Relaxed crystal structures

K3CoSn4 (Pmmn), relaxed in r2SCAN:
{"group": "Pmmn", "origin": 2, "cell": {"a": 6.994, "b": 12.761, "c": 6.377}, "sites": [["Co", "2a", 0.25, 0.25, 0.6728], ["Sn", "4f", 0.4671, 0.25, 0.0289], ["Sn", "4e", 0.25, 0.3729, 0.3378], ["K", "2b", 0.25, 0.75, 0.4488], ["K", "4e", 0.25, 0.5079, 0.8364]]}

Na2CoSn5 (I-42d), relaxed in r2SCAN:
{"group": "I-42d", "cell": {"a": 6.768, "c": 18.743}, "sites": [["Co", "4a", 0, 0, 0], ["Sn", "4b", 0, 0, 0.5], ["Sn", "16e", 0.1294, 0.3219, 0.0508], ["Na", "8d", 0.6921, 0.25, 0.125]]}

Li2CoSn5 (I-42d), relaxed in r2SCAN:
{"group": "I-42d", "cell": {"a": 6.823, "c": 16.98}, "sites": [["Co", "4a", 0, 0, 0], ["Sn", "4b", 0, 0, 0.5], ["Sn", "16e", 0.1272, 0.3286, 0.0462], ["Li", "8d", 0.7303, 0.25, 0.125]]}

Ca2CoSn5 (I-42d), relaxed in r2SCAN:
{"group": "I-42d", "cell": {"a": 6.496, "c": 20.841}, "sites": [["Co", "4a", 0, 0, 0], ["Sn", "4b", 0, 0, 0.5], ["Sn", "16e", 0.1452, 0.2957, 0.0534], ["Ca", "8d", 0.7148, 0.25, 0.125]]}

Na12Co5Sn31 (C2), relaxed in r2SCAN:
{"group": "C2", "cell": {"a": 9.452, "b": 19.955, "c": 14.926, "beta": 108.35}, "sites": [["Sn", "2a", 0, 0, 0], ["Co", "4c", 0.6614, -0.0009, 0.3339], ["Co", "2b", 0, 0.7511, 0.5], ["Co", "4c", 0.8398, 0.252, 0.1679], ["Sn", "2a", 0, 0.501, 0], ["Sn", "4c", 0.6619, 0.4999, 0.3287], ["Sn", "2b", 0, 0.2488, 0.5], ["Sn", "4c", 0.8335, 0.7489, 0.1713], ["Sn", "4c", 0.2109, 0.0727, 0.9333], ["Sn", "4c", 0.8569, 0.0537, 0.2743], ["Sn", "4c", 0.5312, 0.0547, 0.6047], ["Sn", "4c", 0.1777, 0.9248, 0.1607], ["Sn", "4c", 0.8332, 0.9467, 0.4848], ["Sn", "4c", 0.5005, 0.9447, 0.8172], ["Sn", "4c", 0.1457, 0.2063, 0.9865], ["Sn", "4c", 0.8156, 0.1981, 0.3151], ["Sn", "4c", 0.479, 0.1967, 0.6469], ["Sn", "4c", 0.4254, 0.2886, 0.8975], ["Sn", "4c", 0.0941, 0.3059, 0.2328], ["Sn", "4c", 0.755, 0.3037, 0.5582], ["Na", "4c", 0.5099, 0.1116, 0.164], ["Na", "4c", 0.204, 0.1194, 0.4876], ["Na", "4c", 0.8901, 0.1413, 0.7891], ["Na", "4c", 0.9548, 0.8678, 0.3229], ["Na", "4c", 0.5791, 0.8836, 0.6284], ["Na", "4c", 0.2763, 0.8704, 0.9773]]}

CoPtSn2 (P-3m1), relaxed in PBEsol:
{"group": "P-3m1", "cell": {"a": 3.972, "c": 5.305}, "sites": [["Co", "1a", 0, 0, 0], ["Pt", "1b", 0, 0, 0.5], ["Sn", "2d", "1/3", "2/3", 0.2266]]}

CoSn (P4/nmm), relaxed in r2SCAN:
{"group": "P4/nmm", "origin": 2, "cell": {"a": 3.375, "c": 6.563}, "sites": [["Co", "2a", 0.75, 0.25, 0], ["Sn", "2c", 0.25, 0.25, 0.3204]]}

CoSn (R-3m), relaxed in r2SCAN:
{"group": "R-3m", "cell": {"a": 5.213, "c": 29.947}, "sites": [["Co", "18h", 0.4965, 0.5035, 0.1324], ["Sn", "6c", 0, 0, 0.1256], ["Sn", "6c", 0, 0, 0.2775], ["Sn", "6c", 0, 0, 0.3887]]}

CoSn (R-3m), relaxed in r2SCAN:
{"group": "R-3m", "cell": {"a": 5.231, "c": 61.45}, "sites": [["Co", "18h", 0.4953, 0.5047, 0.1142], ["Co", "18h", 0.4931, 0.5069, 0.1852], ["Sn", "6c", 0, 0, 0.1121], ["Sn", "6c", 0, 0, 0.1833], ["Sn", "6c", 0, 0, 0.2551], ["Sn", "6c", 0, 0, 0.4108], ["Sn", "6c", 0, 0, 0.302], ["Sn", "6c", 0, 0, 0.0234]]}

Li2CoSn5 (I212121), relaxed in r2SCAN:
{"group": "I2_12_12_1", "cell": {"a": 6.377, "b": 6.999, "c": 16.721}, "sites": [["Co", "4c", 0, 0.25, 0.1784], ["Sn", "4c", 0, 0.25, 0.595], ["Sn", "8d", 0.1409, 0.5921, 0.175], ["Sn", "8d", 0.2978, 0.1424, 0.0876], ["Li", "4a", 0.313, 0, 0.25], ["Li", "4b", 0.25, 0.4995, 0]]}

Li2CoSn5 (C2), relaxed in r2SCAN:
{"group": "C2", "cell": {"a": 9.437, "b": 16.899, "c": 6.497, "beta": 133.05}, "sites": [["Li", "4c", 0.2361, 0, 0.141], ["Li", "4c", 0.2437, 0.2225, 0.5388], ["Co", "2a", 0, 0.1399, 0], ["Co", "2b", 0, 0.7934, 0.5], ["Sn", "2a", 0, 0.5693, 0], ["Sn", "2b", 0, 0.377, 0.5], ["Sn", "4c", 0.0948, 0.8848, 0.3049], ["Sn", "4c", 0.1114, 0.0579, 0.4249], ["Sn", "4c", 0.1537, 0.6587, 0.8057], ["Sn", "4c", 0.1598, 0.3087, 0.0234]]}

Na2CoSn5 (C2), relaxed in r2SCAN:
{"group": "C2", "cell": {"a": 9.45, "b": 18.531, "c": 6.472, "beta": 132.69}, "sites": [["Na", "4c", 0.2772, 0, 0.1044], ["Na", "4c", 0.227, 0.2264, 0.5706], ["Co", "2a", 0, 0.1254, 0], ["Co", "2b", 0, 0.805, 0.5], ["Sn", "2a", 0, 0.5978, 0], ["Sn", "2b", 0, 0.372, 0.5], ["Sn", "4c", 0.105, 0.8918, 0.3151], ["Sn", "4c", 0.1298, 0.051, 0.4465], ["Sn", "4c", 0.1665, 0.6702, 0.8008], ["Sn", "4c", 0.1673, 0.3134, 0.0338]]}

Na2CoSn5 (C2), relaxed in PBEsol:
{"group": "C2", "cell": {"a": 9.281, "b": 18.389, "c": 6.274, "beta": 131.61}, "sites": [["Na", "4c", 0.2732, 0, 0.0955], ["Na", "4c", 0.2266, 0.2278, 0.5806], ["Co", "2a", 0, 0.1315, 0], ["Co", "2b", 0, 0.7967, 0.5], ["Sn", "2a", 0, 0.5954, 0], ["Sn", "2b", 0, 0.3771, 0.5], ["Sn", "4c", 0.1025, 0.8909, 0.3226], ["Sn", "4c", 0.1237, 0.0564, 0.4245], ["Sn", "4c", 0.1725, 0.67, 0.8052], ["Sn", "4c", 0.1693, 0.315, 0.036]]}
